Relaxed structures from a DFT study of gaseous Ru(OAc); name: (acetato)ruthenium

They can include metastable forms and fragments. An ion may have rearranged or come apart. Learned potentials proposed many of the starting structures.

The neutral form of Ru(OAc) (2 C, 3 H, 2 O and 1 Ru atoms, quartet), relaxed in ωB97X-D3(BJ):
8
pbc="F F F"
Ru -1.735 -0.28 2.396
O -1.474 0.236 0.255
C -0.246 -0.061 0.327
C 0.638 0.099 -0.882
O 0.247 -0.469 1.419
H 1.474 -0.598 -0.836
H 0.06 -0.045 -1.795
H 1.037 1.117 -0.885

The cation of Ru(OAc) (2 C, 3 H, 2 O and 1 Ru atoms, charge +1, triplet), relaxed in ωB97X-D3(BJ):
8
pbc="F F F"
Ru -1.617 -0.28 2.234
O -1.49 0.21 0.334
C -0.233 -0.061 0.311
C 0.629 0.104 -0.872
O 0.18 -0.471 1.457
H 1.472 -0.585 -0.816
H 0.046 -0.046 -1.78
H 1.013 1.129 -0.868

The anion of Ru(OAc) (2 C, 3 H, 2 O and 1 Ru atoms, charge -1, quintet), relaxed in ωB97X-D3(BJ):
8
pbc="F F F"
Ru -1.845 -0.29 2.571
O -1.441 0.3 0.235
C -0.24 -0.066 0.324
C 0.649 0.102 -0.905
O 0.277 -0.538 1.37
H 1.491 -0.591 -0.87
H 0.068 -0.041 -1.817
H 1.041 1.124 -0.909
